Relaxed point defects in PCu3Se4 (I-42m)

Each is one defect in a periodic cell, named by the atoms that it adds and removes. Nearby atoms may have rearranged, and its site needn't be the most stable one. Unless it was free, the lattice is the bulk crystal's, which may come from another functional.

P in place of one Se atom (Cu18P7Se23, charge -1), relaxed in r2SCAN:
48
Lattice="2.7487 -8.246 -5.412 2.7487 8.246 -5.412 8.246 -2.7487 5.412" pbc="T T T"
Cu 5.495 -2.729 -8.108
Se 6.975 -1.422 -6.779
Se 4.089 1.471 -6.792
Se 4.065 -4.051 -6.736
P 8.241 -2.758 -5.414
P 2.756 -2.75 -5.415
Cu 5.505 -0.003 -5.437
P 2.759 2.727 -5.417
P 2.861 -8.157 -5.297
Cu 5.391 -5.607 -5.31
P 4.071 -6.933 -4.06
Se 6.905 -4.091 -4.101
Se 12.434 -4.044 -4.085
Se 4.071 -1.412 -4.089
Se 9.562 -1.431 -4.079
Se 6.925 1.441 -4.091
Se 4.053 4.069 -4.072
Cu 5.42 -8.183 -2.829
Cu 2.824 -5.574 -2.842
Cu 8.247 -5.504 -2.709
Cu 5.48 -2.765 -2.726
Cu 10.996 -2.743 -2.703
Cu 2.749 0 -2.697
Cu 8.238 -0.002 -2.719
Cu 5.474 2.74 -2.72
Se 6.802 -1.323 -1.354
Se 9.714 -9.696 -1.31
Se 6.793 -6.821 -1.348
Se 4.171 -4.211 -1.344
Se 9.684 -4.189 -1.335
Se 1.307 -1.295 -1.315
Se 4.188 1.306 -1.32
Se 9.691 1.288 -1.341
Se 6.793 4.184 -1.347
Cu 8.268 -8.245 -0.009
P 5.505 -5.5 -0.017
Cu 2.754 -2.745 -0.001
Cu 8.246 -2.748 0.002
P 5.506 -0.007 -0.003
Cu 8.273 2.764 -0.007
Se 9.681 -6.785 1.334
Se 6.808 -4.173 1.339
Se 4.199 -1.308 1.335
Se 9.664 -1.313 1.345
Se 6.831 1.326 1.323
Cu 8.239 -5.478 2.718
Cu 5.515 -2.739 2.733
Cu 8.235 0.009 2.723
